Relaxed structures from a DFT study of the intrinsic stacking fault on (111) in a random zinc-blende Ga0.5Al0.5Sb alloy

They can include metastable forms and reference structures, such as a clean host or a free molecule. Learned potentials proposed many of the starting structures, and made any amorphous part.

The alloy (36 Al, 36 Ga and 72 Sb atoms), relaxed in r2SCAN:
144
Lattice="13.0602 -7.5403 0 0 15.0807 0 2.1767 1.2567 21.3609" pbc="T T T"
Ga 8.7 -2.513 0.435
Al 13.052 -2.518 0.438
Ga 6.531 1.247 0.425
Ga 2.181 1.254 0.431
Al 10.883 1.255 0.438
Al 4.361 5.023 0.429
Ga 8.706 5.029 0.436
Al 13.062 5.035 0.439
Al 2.179 8.806 0.426
Al 6.538 8.797 0.435
Ga 10.882 8.799 0.44
Ga 4.364 12.578 0.42
Sb 8.708 -2.515 3.096
Sb 13.052 -2.508 3.106
Sb 6.533 1.246 3.087
Sb 10.891 1.248 3.107
Sb 2.175 1.26 3.088
Sb 4.363 5.037 3.099
Sb 8.704 5.028 3.096
Sb 13.055 5.02 3.109
Sb 2.172 8.808 3.098
Sb 6.531 8.795 3.105
Sb 10.877 8.793 3.097
Sb 4.361 12.57 3.083
Al 13.057 -5.026 3.995
Ga 6.531 -1.263 3.978
Ga 10.88 -1.258 3.998
Al 4.355 2.515 3.989
Al 8.711 2.506 3.992
Ga 13.057 2.508 4
Al 2.176 6.293 3.999
Ga 6.537 6.286 3.992
Ga 10.876 6.282 3.981
Al 4.352 10.06 3.999
Ga 8.706 10.052 3.979
Al 2.181 13.826 3.991
Sb 13.073 -5.02 6.679
Sb 6.517 -1.265 6.655
Sb 10.894 -1.257 6.67
Sb 4.346 2.524 6.675
Sb 8.717 2.5 6.673
Sb 13.067 2.503 6.672
Sb 2.181 6.292 6.682
Sb 6.516 6.277 6.665
Sb 10.886 6.284 6.657
Sb 4.337 10.062 6.682
Sb 8.706 10.051 6.653
Sb 2.188 13.836 6.676
Al 8.704 -2.517 7.555
Ga 13.073 -2.505 7.565
Ga 2.183 1.263 7.576
Al 6.525 1.251 7.562
Ga 10.898 1.25 7.564
Ga 4.345 5.032 7.573
Al 8.705 5.024 7.557
Al 13.068 5.026 7.564
Ga 2.173 8.796 7.582
Al 6.523 8.798 7.563
Al 10.885 8.801 7.562
Ga 4.348 12.57 7.571
Sb 8.707 -2.526 10.242
Sb 13.078 -2.506 10.233
Sb 2.175 1.244 10.245
Sb 6.53 1.248 10.243
Sb 10.896 1.264 10.237
Sb 4.351 5.039 10.245
Sb 8.694 5.037 10.24
Sb 10.869 8.804 10.247
Sb 4.346 12.558 10.24
Sb 13.065 5.021 10.251
Sb 2.18 8.799 10.253
Sb 6.528 8.798 10.253
Al 13.057 -5.022 11.13
Al 6.526 -1.27 11.139
Al 10.892 -1.258 11.127
Al 4.353 2.513 11.136
Al 8.705 2.519 11.128
Ga 13.069 2.51 11.137
Ga 2.179 6.292 11.135
Ga 6.522 6.288 11.137
Al 10.878 6.285 11.138
Ga 4.355 10.053 11.134
Ga 8.696 10.053 11.148
Ga 2.181 13.815 11.132
Sb 13.057 -5.012 13.802
Sb 6.522 -1.262 13.81
Sb 10.886 -1.257 13.799
Sb 4.351 2.513 13.811
Sb 8.696 2.511 13.798
Sb 13.063 2.502 13.796
Sb 2.17 6.281 13.796
Sb 6.529 6.267 13.793
Sb 10.887 6.283 13.805
Sb 4.368 10.057 13.792
Sb 8.707 10.064 13.804
Sb 2.188 13.834 13.791
Ga 10.88 -3.761 14.687
Ga 4.356 0.001 14.693
Al 8.703 -0.003 14.697
Ga 13.056 -0.008 14.682
Ga 2.174 3.773 14.683
Ga 6.526 3.763 14.693
Al 10.877 3.761 14.69
Al 4.357 7.537 14.68
Al 8.702 7.537 14.69
Al 13.066 7.549 14.684
Al 2.186 11.314 14.68
Ga 6.532 11.313 14.692
Sb 10.863 -3.768 17.346
Sb 13.049 0.009 17.344
Sb 2.172 3.777 17.341
Sb 4.363 -0.003 17.352
Sb 8.704 -0.003 17.366
Sb 6.539 3.759 17.353
Sb 10.877 3.759 17.361
Sb 4.362 7.543 17.351
Sb 8.694 7.526 17.362
Sb 13.059 7.54 17.352
Sb 2.187 11.323 17.353
Sb 6.533 11.308 17.353
Ga 8.699 -2.509 18.243
Al 13.045 -2.51 18.233
Al 2.179 1.262 18.24
Ga 6.534 1.252 18.241
Ga 10.873 1.251 18.247
Al 4.359 5.023 18.238
Ga 8.707 5.013 18.246
Al 13.057 5.025 18.248
Al 2.178 8.803 18.232
Ga 6.532 8.8 18.239
Al 10.876 8.794 18.24
Ga 4.368 12.572 18.237
Sb 8.71 -2.507 20.904
Sb 13.046 -2.517 20.909
Sb 10.88 1.248 20.907
Sb 2.178 1.272 20.914
Sb 6.53 1.262 20.901
Sb 4.354 5.017 20.91
Sb 8.72 5.017 20.906
Sb 13.057 5.033 20.916
Sb 2.177 8.797 20.9
Sb 6.535 8.798 20.897
Sb 10.895 8.794 20.91
Sb 4.366 12.582 20.897

The alloy (36 Al, 36 Ga and 72 Sb atoms), relaxed in r2SCAN:
144
Lattice="13.0602 -7.5403 0 0 15.0807 0 -2.1767 1.2567 21.3608" pbc="T T T"
Ga 4.362 -2.501 0.423
Ga 8.696 -2.514 0.436
Ga 6.529 1.247 0.421
Ga 2.177 1.255 0.434
Al 10.879 1.256 0.438
Al -0.013 5.022 0.436
Al 4.359 5.023 0.432
Ga 8.704 5.028 0.437
Al 2.175 8.806 0.428
Al 6.536 8.797 0.434
Ga 10.877 8.799 0.44
Al -0.002 12.577 0.437
Sb 4.365 -2.507 3.086
Sb 8.709 -2.518 3.098
Sb 6.538 1.244 3.083
Sb 10.891 1.248 3.108
Sb 2.175 1.262 3.092
Sb -0.01 5.033 3.103
Sb 4.364 5.036 3.103
Sb 8.709 5.027 3.097
Sb 2.168 8.81 3.1
Sb 6.537 8.796 3.105
Sb 10.876 8.794 3.097
Sb -0.008 12.563 3.106
Ga 8.71 -5.028 3.99
Al 2.177 -1.257 3.989
Ga 6.539 -1.259 3.983
Ga 10.878 -1.259 3.997
Al -0.009 2.517 3.994
Al 4.364 2.509 3.986
Al 8.71 2.504 3.995
Al 2.171 6.29 3.997
Ga 6.544 6.287 3.988
Ga 10.878 6.286 3.986
Ga -0.009 10.055 4
Al 4.356 10.059 3.99
Sb 8.718 -5.019 6.664
Sb 6.54 -1.256 6.661
Sb 10.886 -1.252 6.671
Sb -0.005 2.523 6.678
Sb 4.367 2.498 6.669
Sb 8.71 2.502 6.678
Sb 2.161 6.277 6.677
Sb 6.536 6.282 6.66
Sb 10.887 6.295 6.662
Sb -0.015 10.058 6.672
Sb 4.35 10.055 6.669
Sb 2.168 13.818 6.671
Ga 10.886 -6.278 7.563
Al 4.355 -2.513 7.569
Ga 8.718 -2.507 7.553
Ga 6.544 1.246 7.57
Al 2.175 1.255 7.568
Ga 10.883 1.253 7.574
Ga -0.014 5.031 7.576
Al 4.352 5.022 7.56
Al 8.715 5.023 7.569
Al 2.168 8.797 7.573
Al 6.534 8.801 7.562
Ga -0.013 12.568 7.561
Sb 8.724 -2.508 10.226
Sb 2.177 1.252 10.247
Sb 6.542 1.262 10.241
Sb 10.889 1.256 10.248
Sb -0.006 5.039 10.247
Sb 4.341 5.036 10.241
Sb 6.517 8.804 10.247
Sb 10.88 8.783 10.236
Sb -0.011 12.558 10.233
Sb 8.713 5.022 10.254
Sb 2.171 8.801 10.258
Sb 4.356 12.556 10.25
Al 8.705 -5.022 11.128
Al 6.543 -1.26 11.13
Ga 10.882 -1.249 11.136
Al -0.004 2.513 11.135
Al 4.353 2.519 11.131
Ga 8.717 2.509 11.135
Ga 2.168 6.288 11.136
Al 6.525 6.285 11.138
Ga 10.888 6.276 11.131
Ga -0.002 10.056 11.135
Ga 4.344 10.052 11.149
Al 2.169 13.812 11.136
Sb 8.705 -5.011 13.801
Sb 6.535 -1.258 13.802
Sb 10.875 -1.259 13.797
Sb -0.004 2.513 13.81
Sb 4.342 2.511 13.8
Sb 8.71 2.501 13.795
Sb 2.174 6.267 13.792
Sb 6.533 6.283 13.806
Sb 10.895 6.294 13.79
Sb 0.012 10.058 13.793
Sb 4.354 10.063 13.805
Sb 2.167 13.819 13.808
Ga 6.528 -3.762 14.687
Ga 10.881 -3.766 14.684
Ga 0.003 0.002 14.693
Al 4.349 -0.005 14.695
Ga 8.704 -0.007 14.685
Ga 2.173 3.762 14.692
Al 6.525 3.761 14.69
Al 10.893 3.775 14.68
Al 0.004 7.538 14.679
Al 4.348 7.536 14.69
Al 8.713 7.55 14.683
Ga 2.179 11.313 14.691
Sb 10.883 -3.762 17.342
Sb 8.7 0.01 17.346
Sb 6.514 11.312 17.346
Sb 0.013 -0.002 17.352
Sb 4.354 -0.004 17.365
Sb 2.189 3.759 17.352
Sb 6.527 3.759 17.361
Sb 10.898 3.783 17.354
Sb 0.012 7.544 17.352
Sb 4.344 7.526 17.362
Sb 8.711 7.54 17.351
Sb 2.183 11.308 17.352
Al 10.889 -6.278 18.241
Ga 4.348 -2.509 18.243
Al 8.693 -2.51 18.234
Ga 2.183 1.252 18.241
Ga 6.522 1.251 18.247
Al 10.889 1.264 18.233
Al 0.009 5.023 18.239
Ga 4.356 5.013 18.246
Al 8.706 5.026 18.247
Ga 2.181 8.8 18.239
Al 6.525 8.793 18.239
Ga 0.018 12.572 18.238
Sb 10.881 -6.266 20.914
Sb 4.352 -2.507 20.903
Sb 8.687 -2.518 20.909
Sb 6.524 1.247 20.905
Sb 2.172 1.262 20.901
Sb 10.88 1.258 20.901
Sb -0.003 5.018 20.912
Sb 4.363 5.017 20.905
Sb 8.699 5.033 20.915
Sb 2.177 8.798 20.899
Sb 6.538 8.792 20.909
Sb 0.009 12.583 20.899

The alloy (36 Al, 36 Ga and 72 Sb atoms), relaxed in r2SCAN:
144
Lattice="13.0602 -7.5403 0 0 15.0807 0 0 -2.5135 21.3609" pbc="T T T"
Ga 10.879 -6.285 0.442
Ga 4.362 -2.505 0.424
Ga 8.698 -2.517 0.433
Al 13.05 -2.521 0.436
Ga 6.53 1.244 0.424
Ga 2.179 1.251 0.43
Al 10.88 1.252 0.441
Al 4.36 5.02 0.431
Ga 8.706 5.027 0.435
Al 2.177 8.802 0.426
Al 6.538 8.794 0.435
Al 0 12.574 0.438
Sb 10.877 -6.286 3.1
Sb 4.361 -2.508 3.087
Sb 8.709 -2.518 3.095
Sb 13.053 -2.508 3.105
Sb 6.535 1.245 3.086
Sb 10.894 1.247 3.111
Sb 2.174 1.261 3.087
Sb 4.362 5.037 3.102
Sb 8.709 5.03 3.094
Sb 13.053 5.024 3.108
Sb 2.17 8.808 3.098
Sb 6.536 8.798 3.105
Ga 8.71 -5.027 3.99
Al 13.056 -5.025 3.994
Al 2.176 -1.252 3.992
Ga 6.538 -1.264 3.978
Ga 10.878 -1.264 3.997
Al 4.357 2.511 3.986
Al 8.711 2.508 3.99
Ga 13.059 2.516 3.999
Al 2.172 6.293 4.001
Ga 6.542 6.288 3.984
Ga 10.878 6.287 3.988
Al 4.354 10.057 3.994
Sb 8.717 -5.026 6.664
Sb 6.541 -1.27 6.655
Sb 10.888 -1.268 6.67
Sb 2.172 -1.243 6.676
Sb 0.005 2.519 6.68
Sb 4.339 2.504 6.67
Sb 8.708 2.512 6.67
Sb 2.161 6.289 6.683
Sb 6.529 6.28 6.656
Sb 10.891 6.294 6.664
Sb 4.34 10.049 6.674
Sb 0.007 10.064 6.67
Ga 10.895 -6.276 7.559
Al 4.352 -2.514 7.564
Ga 8.718 -2.519 7.557
Ga 13.056 -2.516 7.58
Al 6.526 1.249 7.561
Ga 2.166 1.261 7.582
Al 10.892 1.253 7.569
Al 4.347 5.025 7.568
Al 8.709 5.033 7.564
Ga 2.165 8.798 7.573
Al 6.53 8.794 7.561
Ga 0.002 12.576 7.561
Sb 10.901 -6.277 10.229
Sb 4.355 -2.519 10.244
Sb 8.717 -2.506 10.233
Sb 6.517 1.262 10.242
Sb 8.694 5.035 10.248
Sb 13.057 5.015 10.235
Sb 2.165 8.788 10.241
Sb 6.532 8.783 10.245
Sb 10.891 1.249 10.254
Sb 2.173 1.269 10.251
Sb 0.003 5.028 10.252
Sb 4.352 5.028 10.255
Al 8.717 -5.028 11.126
Al 2.174 -1.259 11.135
Al 6.53 -1.253 11.132
Ga 10.891 -1.262 11.136
Ga 0 2.521 11.137
Ga 4.347 2.517 11.138
Al 8.702 2.514 11.135
Ga 2.177 6.282 11.134
Al 10.882 6.289 11.13
Ga 0.003 10.048 11.132
Al 4.348 10.041 11.136
Ga 6.521 6.282 11.15
Sb 8.711 -5.027 13.799
Sb 13.052 -5.029 13.797
Sb 2.173 -1.258 13.81
Sb 6.52 -1.26 13.8
Sb 10.885 -1.269 13.796
Sb 4.352 2.497 13.794
Sb 8.71 2.512 13.804
Sb 2.19 6.286 13.792
Sb 6.53 6.293 13.806
Sb 10.882 6.299 13.802
Sb 4.345 10.049 13.808
Sb 0.011 10.065 13.79
Ga 13.058 -7.536 14.684
Al 6.526 -3.775 14.696
Ga 10.88 -3.777 14.685
Ga 4.35 -0.008 14.692
Al 8.701 -0.009 14.69
Al 2.18 3.768 14.681
Al 6.525 3.766 14.69
Al 10.889 3.78 14.683
Al 0.009 7.545 14.679
Ga 4.355 7.544 14.691
Ga 8.704 7.55 14.686
Ga 2.18 11.313 14.693
Sb 13.058 -7.53 17.342
Sb 10.875 -3.757 17.346
Sb 8.689 7.547 17.345
Sb 6.529 -3.771 17.366
Sb 4.364 -0.008 17.352
Sb 8.702 -0.008 17.361
Sb 2.187 3.777 17.352
Sb 6.52 3.759 17.362
Sb 10.885 3.773 17.352
Sb 4.357 7.541 17.352
Sb 0.013 7.556 17.353
Sb 2.188 11.311 17.352
Al 10.869 -6.278 18.234
Ga 4.359 -2.516 18.241
Ga 8.697 -2.517 18.248
Ga 6.531 1.245 18.246
Al 2.184 1.256 18.239
Al 10.882 1.258 18.248
Al 0.003 5.037 18.233
Ga 4.357 5.032 18.239
Al 8.701 5.027 18.239
Ga 2.193 8.804 18.238
Ga 6.523 8.803 18.243
Al 0.004 12.575 18.24
Sb 10.867 -6.292 20.909
Sb 4.351 -2.512 20.9
Sb 8.702 -2.526 20.907
Sb 13.058 -2.517 20.901
Sb 2.176 1.244 20.911
Sb 6.541 1.243 20.905
Sb 10.879 1.258 20.916
Sb 4.356 5.024 20.898
Sb 8.717 5.02 20.909
Sb 2.187 8.809 20.899
Sb 6.53 8.8 20.903
Sb -0.001 12.58 20.914

The alloy (36 Al, 36 Ga and 72 Sb atoms), relaxed in r2SCAN:
144
Lattice="13.0602 -7.5403 0 0 15.0807 0 -2.1767 1.2567 21.3606" pbc="T T T"
Ga 4.364 -2.502 0.428
Ga 8.699 -2.514 0.438
Ga 6.531 1.247 0.426
Ga 2.179 1.251 0.437
Al 10.882 1.253 0.443
Al -0.01 5.02 0.44
Al 4.361 5.022 0.433
Ga 8.706 5.027 0.441
Al 2.179 8.803 0.428
Al 6.539 8.796 0.441
Ga 10.88 8.796 0.444
Al 0.001 12.572 0.439
Sb 4.362 -2.504 3.091
Sb 8.706 -2.515 3.099
Sb 6.531 1.248 3.088
Sb 10.891 1.248 3.113
Sb 2.172 1.259 3.095
Sb -0.014 5.031 3.109
Sb 4.361 5.04 3.104
Sb 8.704 5.03 3.102
Sb 2.169 8.808 3.1
Sb 6.534 8.799 3.113
Sb 10.873 8.793 3.101
Sb -0.011 12.56 3.109
Ga 8.71 -5.025 3.987
Ga 6.538 -1.257 3.979
Ga 10.875 -1.259 3.998
Al -0.009 2.514 3.992
Al 4.354 2.516 3.983
Al 8.708 2.505 3.99
Al 2.169 6.291 3.995
Ga 6.539 6.29 3.99
Ga 10.877 6.284 3.982
Ga -0.003 10.05 3.999
Al 4.351 10.062 3.991
Al 2.173 13.822 3.989
Sb 8.719 -5.017 6.647
Sb 6.539 -1.246 6.643
Sb 6.532 6.287 6.649
Sb 10.893 6.282 6.643
Sb 10.887 -1.258 6.657
Sb -0.001 2.51 6.665
Sb 4.34 2.52 6.655
Sb 8.708 2.504 6.659
Sb 2.165 6.28 6.665
Sb 0.008 10.041 6.657
Sb 4.347 10.064 6.658
Sb 2.171 13.817 6.661
Al 6.533 -3.762 7.544
Ga 10.889 -3.764 7.546
Al 4.351 0.002 7.548
Ga 8.716 -0.005 7.545
Al 8.718 7.545 7.541
Ga -0.002 15.077 7.545
Ga 2.165 3.773 7.55
Al 6.528 3.768 7.55
Al 10.89 3.765 7.551
Ga -0.003 7.535 7.553
Al 4.346 7.544 7.553
Ga 2.169 11.305 7.55
Sb 10.878 -3.752 10.22
Sb 4.352 -0.002 10.228
Sb 8.717 0.003 10.221
Sb 2.178 3.781 10.22
Sb 6.546 3.764 10.232
Sb 10.891 3.769 10.238
Sb -0.003 7.542 10.229
Sb 4.348 7.542 10.237
Sb 8.721 7.538 10.227
Sb 2.173 11.296 10.223
Sb 6.517 11.303 10.228
Sb -0.009 15.077 10.218
Al 8.706 -5.021 11.124
Al 6.535 -1.259 11.125
Ga 10.885 -1.247 11.121
Al -0.005 2.521 11.116
Al 4.356 2.517 11.121
Ga 8.722 2.507 11.125
Ga 2.17 6.287 11.118
Al 6.538 6.283 11.127
Ga 10.891 6.28 11.126
Ga 0.005 10.049 11.123
Ga 4.342 10.051 11.128
Al 2.169 13.815 11.12
Sb 8.703 -5.01 13.808
Sb 6.532 -1.257 13.808
Sb 10.875 -1.26 13.797
Sb -0.005 2.513 13.807
Sb 4.336 2.513 13.802
Sb 8.71 2.499 13.797
Sb 2.174 6.265 13.789
Sb 6.537 6.283 13.806
Sb 10.895 6.295 13.795
Sb 0.018 10.054 13.793
Sb 4.352 10.066 13.8
Sb 2.165 13.819 13.806
Ga 6.525 -3.762 14.695
Ga 10.881 -3.766 14.69
Ga 0.003 0.004 14.699
Al 4.346 -0.003 14.7
Ga 8.704 -0.009 14.692
Ga 2.168 3.764 14.699
Al 6.524 3.76 14.691
Al 10.895 3.772 14.681
Al 0.004 7.535 14.683
Al 4.347 7.537 14.687
Al 8.714 7.55 14.691
Ga 2.179 11.315 14.697
Sb 10.881 -3.762 17.347
Sb 0.012 -0.001 17.357
Sb 4.351 -0.002 17.37
Sb 8.698 0.011 17.351
Sb 2.186 3.761 17.358
Sb 6.525 3.76 17.362
Sb 10.897 3.784 17.355
Sb 0.011 7.544 17.355
Sb 4.343 7.527 17.361
Sb 8.708 7.541 17.358
Sb 2.182 11.31 17.357
Sb 6.51 11.313 17.352
Al 10.888 -6.278 18.245
Ga 4.347 -2.508 18.249
Al 8.692 -2.51 18.237
Ga 2.183 1.253 18.246
Al 10.888 1.264 18.236
Al 0.007 5.025 18.245
Ga 4.356 5.015 18.248
Al 8.705 5.025 18.25
Ga 2.181 8.8 18.241
Al 6.523 8.793 18.244
Ga 0.016 12.572 18.24
Ga 6.52 1.252 18.251
Sb 10.884 -6.27 20.918
Sb 4.355 -2.509 20.909
Sb 8.691 -2.521 20.912
Sb 6.526 1.246 20.91
Sb 2.176 1.26 20.905
Sb 10.884 1.254 20.903
Sb 0.001 5.015 20.916
Sb 4.366 5.016 20.907
Sb 8.702 5.029 20.918
Sb 2.183 8.796 20.9
Sb 6.541 8.79 20.914
Sb 0.013 12.58 20.901

The alloy (36 Al, 36 Ga and 72 Sb atoms), relaxed in r2SCAN:
144
Lattice="13.0602 -7.5403 0 0 15.0807 0 0 -2.5135 21.361" pbc="T T T"
Ga 10.879 -6.282 0.443
Ga 4.362 -2.5 0.427
Ga 8.698 -2.512 0.437
Al 13.049 -2.518 0.44
Ga 6.529 1.249 0.426
Ga 2.178 1.254 0.436
Al 10.88 1.255 0.443
Al 4.36 5.024 0.433
Ga 8.706 5.028 0.441
Al 2.178 8.805 0.429
Al 6.538 8.799 0.44
Al 0 12.576 0.44
Sb 10.876 -6.291 3.1
Sb 4.363 -2.509 3.091
Sb 8.708 -2.518 3.099
Sb 13.049 -2.512 3.109
Sb 6.533 1.245 3.088
Sb 10.892 1.245 3.114
Sb 2.174 1.256 3.094
Sb 4.363 5.036 3.103
Sb 8.708 5.026 3.101
Sb 13.052 5.016 3.11
Sb 2.172 8.803 3.101
Sb 6.536 8.795 3.112
Ga 8.712 -5.028 3.987
Al 13.054 -5.029 3.992
Al 2.175 -1.261 3.99
Ga 6.538 -1.259 3.977
Ga 10.876 -1.262 3.998
Al 4.355 2.514 3.984
Al 8.709 2.503 3.992
Al 2.171 6.286 3.997
Ga 6.541 6.286 3.985
Ga 10.88 6.283 3.984
Ga 0 10.047 3.997
Al 4.353 10.059 3.992
Sb 8.719 -5.017 6.647
Sb 6.535 -1.245 6.64
Sb 6.532 6.285 6.643
Sb 10.894 6.286 6.646
Sb 2.171 -1.259 6.662
Sb 10.888 -1.259 6.657
Sb 0.001 2.513 6.666
Sb 4.338 2.522 6.656
Sb 8.705 2.505 6.662
Sb 2.165 6.276 6.668
Sb 0.01 10.04 6.654
Sb 4.345 10.062 6.66
Al 6.534 -3.761 7.54
Ga 10.892 -3.766 7.547
Ga 0 0.004 7.548
Al 4.351 0.007 7.549
Ga 8.714 -0.009 7.541
Al 10.893 3.766 7.546
Al 4.349 7.538 7.55
Al 8.712 7.544 7.539
Ga 2.167 11.31 7.547
Ga 13.058 -0.005 7.553
Ga 2.165 3.77 7.562
Al 6.522 3.771 7.552
Sb 13.055 -7.524 10.221
Sb 6.527 -3.77 10.222
Sb 10.891 -3.766 10.221
Sb 4.357 0.013 10.229
Sb 8.72 -0.009 10.216
Sb 2.175 3.771 10.234
Sb 6.523 3.774 10.236
Sb 10.898 3.769 10.228
Sb 0.005 7.539 10.228
Sb 4.353 7.527 10.233
Sb 8.692 7.532 10.225
Sb 2.169 11.31 10.219
Al 8.708 -5.03 11.122
Al 6.534 -1.254 11.122
Ga 10.895 -1.26 11.116
Al 2.173 -1.248 11.122
Ga -0.001 2.523 11.121
Ga 4.349 2.52 11.127
Al 8.714 2.509 11.118
Ga 2.178 6.28 11.122
Ga 6.521 6.28 11.137
Al 10.882 6.29 11.125
Ga 0.008 10.048 11.121
Al 4.346 10.046 11.123
Sb 8.707 -5.028 13.806
Sb 13.051 -5.029 13.796
Sb 2.171 -1.257 13.811
Sb 6.516 -1.258 13.803
Sb 10.887 -1.271 13.791
Sb 4.352 2.497 13.796
Sb 8.714 2.509 13.8
Sb 2.193 6.284 13.793
Sb 6.531 6.294 13.806
Sb 10.88 6.3 13.808
Sb 0.013 10.062 13.792
Sb 4.342 10.05 13.808
Ga 13.057 -7.535 14.691
Al 6.523 -3.773 14.701
Ga 10.879 -3.778 14.689
Ga 4.347 -0.007 14.7
Al 8.702 -0.011 14.692
Al 2.179 3.766 14.685
Al 6.528 3.764 14.689
Al 10.89 3.778 14.686
Al 0.01 7.541 14.681
Ga 4.356 7.544 14.696
Ga 8.703 7.549 14.697
Ga 2.179 11.313 14.699
Sb 13.058 -7.532 17.347
Sb 10.874 -3.759 17.349
Sb 6.528 -3.772 17.37
Sb 4.364 -0.009 17.358
Sb 8.703 -0.01 17.363
Sb 2.187 3.774 17.356
Sb 6.521 3.756 17.363
Sb 10.885 3.769 17.355
Sb 4.358 7.54 17.356
Sb 8.687 7.543 17.353
Sb 0.013 7.553 17.355
Sb 2.187 11.309 17.357
Al 10.869 -6.279 18.237
Ga 4.359 -2.517 18.246
Ga 6.533 1.245 18.249
Al 2.183 1.254 18.244
Al 0.003 5.035 18.237
Ga 4.359 5.031 18.24
Al 8.701 5.023 18.244
Ga 2.192 8.802 18.241
Ga 6.523 8.803 18.248
Al 0.003 12.573 18.244
Ga 8.697 -2.518 18.251
Al 10.882 1.255 18.25
Sb 10.866 -6.287 20.912
Sb 4.35 -2.507 20.904
Sb 8.701 -2.52 20.91
Sb 13.058 -2.513 20.905
Sb 2.175 1.248 20.916
Sb 6.541 1.249 20.908
Sb 10.878 1.262 20.918
Sb 4.358 5.029 20.9
Sb 8.716 5.023 20.914
Sb 13.059 5.044 20.917
Sb 2.188 8.813 20.902
Sb 6.53 8.806 20.908

The alloy (36 Al, 36 Ga and 72 Sb atoms), relaxed in r2SCAN:
144
Lattice="13.0602 -7.5403 0 0 15.0807 0 2.1767 1.2567 21.361" pbc="T T T"
Ga 8.697 -2.514 0.438
Al 13.048 -2.521 0.44
Ga 6.528 1.246 0.426
Ga 2.176 1.251 0.436
Al 10.88 1.253 0.444
Al 4.358 5.021 0.432
Ga 8.705 5.028 0.442
Al 13.058 5.032 0.439
Al 2.176 8.802 0.427
Al 6.535 8.796 0.44
Ga 10.878 8.797 0.444
Ga 4.361 12.578 0.427
Sb 8.711 -2.514 3.099
Sb 13.051 -2.509 3.108
Sb 6.535 1.248 3.088
Sb 10.895 1.249 3.114
Sb 2.176 1.259 3.094
Sb 4.366 5.039 3.103
Sb 8.71 5.031 3.102
Sb 13.053 5.02 3.109
Sb 2.175 8.808 3.1
Sb 6.537 8.799 3.112
Sb 10.878 8.793 3.101
Sb 4.366 12.575 3.09
Al 13.056 -5.026 3.993
Ga 6.54 -1.257 3.978
Ga 10.879 -1.259 3.999
Al 4.357 2.515 3.984
Al 8.711 2.506 3.989
Ga 13.063 2.511 3.998
Al 2.173 6.29 3.994
Ga 6.542 6.29 3.987
Ga 10.88 6.286 3.986
Al 4.354 10.062 3.994
Ga 8.713 10.056 3.984
Al 2.176 13.821 3.989
Sb 6.534 -1.248 6.641
Sb 6.531 6.289 6.646
Sb 10.891 6.285 6.648
Sb 8.717 10.062 6.643
Sb 13.06 -5.031 6.666
Sb 10.887 -1.26 6.658
Sb 4.338 2.518 6.656
Sb 8.704 2.505 6.658
Sb 13.071 2.503 6.655
Sb 2.168 6.278 6.664
Sb 4.345 10.064 6.663
Sb 2.171 13.816 6.661
Ga 10.885 -3.771 7.544
Ga 8.71 -0.008 7.537
Ga 13.061 -0.003 7.548
Al 6.523 3.772 7.548
Al 10.892 3.764 7.546
Al 8.712 7.548 7.543
Ga 13.063 7.537 7.548
Al 6.535 11.316 7.544
Al 4.349 0.001 7.552
Ga 2.165 3.773 7.555
Al 4.347 7.543 7.555
Ga 2.169 11.309 7.558
Sb 10.867 -3.779 10.217
Sb 4.347 -0.002 10.232
Sb 8.7 -0.003 10.212
Sb 13.07 0.004 10.222
Sb 2.175 3.788 10.226
Sb 6.53 3.786 10.229
Sb 10.9 3.762 10.228
Sb 4.353 7.542 10.241
Sb 8.699 7.544 10.231
Sb 13.07 7.535 10.22
Sb 2.183 11.307 10.232
Sb 6.53 11.299 10.229
Al 13.058 -5.022 11.114
Al 6.526 -1.265 11.127
Al 10.884 -1.258 11.112
Al 4.351 2.522 11.129
Al 8.709 2.515 11.116
Ga 13.075 2.508 11.124
Ga 2.177 6.293 11.127
Ga 6.527 6.291 11.131
Al 10.888 6.281 11.121
Ga 4.358 10.052 11.125
Ga 8.699 10.051 11.129
Ga 2.179 13.819 11.12
Sb 13.055 -5.011 13.801
Sb 6.522 -1.26 13.811
Sb 10.884 -1.258 13.799
Sb 4.349 2.515 13.816
Sb 8.692 2.51 13.799
Sb 13.065 2.499 13.796
Sb 2.167 6.28 13.8
Sb 6.531 6.267 13.798
Sb 10.89 6.282 13.802
Sb 4.371 10.057 13.795
Sb 8.708 10.065 13.801
Sb 2.187 13.834 13.791
Ga 10.879 -3.761 14.693
Ga 4.356 0.002 14.699
Al 8.703 -0.003 14.702
Ga 13.054 -0.009 14.69
Ga 2.171 3.774 14.691
Ga 6.526 3.763 14.701
Al 10.878 3.759 14.689
Al 4.357 7.537 14.684
Al 8.705 7.538 14.691
Al 13.066 7.55 14.688
Al 2.188 11.314 14.683
Ga 6.535 11.315 14.697
Sb 13.05 0.011 17.349
Sb 2.173 3.778 17.347
Sb 10.864 -3.767 17.351
Sb 4.364 -0.002 17.357
Sb 8.706 -0.002 17.371
Sb 6.542 3.76 17.359
Sb 10.879 3.76 17.361
Sb 4.364 7.545 17.355
Sb 8.698 7.527 17.364
Sb 13.061 7.541 17.356
Sb 2.19 11.324 17.356
Sb 6.536 11.31 17.357
Ga 8.7 -2.508 18.248
Al 13.045 -2.509 18.237
Al 2.18 1.262 18.245
Ga 6.535 1.252 18.246
Al 4.36 5.024 18.243
Ga 8.709 5.015 18.249
Al 13.057 5.025 18.249
Al 2.18 8.804 18.235
Ga 6.535 8.8 18.241
Al 10.877 8.795 18.245
Ga 4.369 12.572 18.241
Ga 10.873 1.253 18.252
Sb 8.705 -2.509 20.908
Sb 13.04 -2.52 20.912
Sb 10.876 1.247 20.91
Sb 2.173 1.27 20.918
Sb 6.525 1.26 20.905
Sb 4.35 5.014 20.915
Sb 8.717 5.016 20.909
Sb 13.052 5.029 20.918
Sb 2.172 8.794 20.903
Sb 6.532 8.795 20.9
Sb 10.891 8.791 20.915
Sb 4.362 12.58 20.902
